Relaxed surfaces of NbTi2Au2 (I4/mmm)

Miller indices refer to the conventional cell with roughly a = 3.3 Å, c = 15.5 Å. A slab's termination, or an adsorbate's site, needn't be the most stable one. Unless it was free, the lattice is the bulk crystal's, which may come from another functional.

A (001) slab (4 Au, 2 Nb and 4 Ti atoms), relaxed in r2SCAN+rVV10:
10
Lattice="3.3107 0 0 0 3.3107 0 0 0 28.5323" pbc="T T F"
Au 0 0 7.397
Ti 1.655 1.655 8.913
Nb 0 0 10.402
Ti 1.655 1.655 12.001
Au 0 0 13.432
Au 1.655 1.655 15.1
Ti 0 0 16.532
Nb 1.655 1.655 18.131
Ti 0 0 19.619
Au 1.655 1.655 21.136
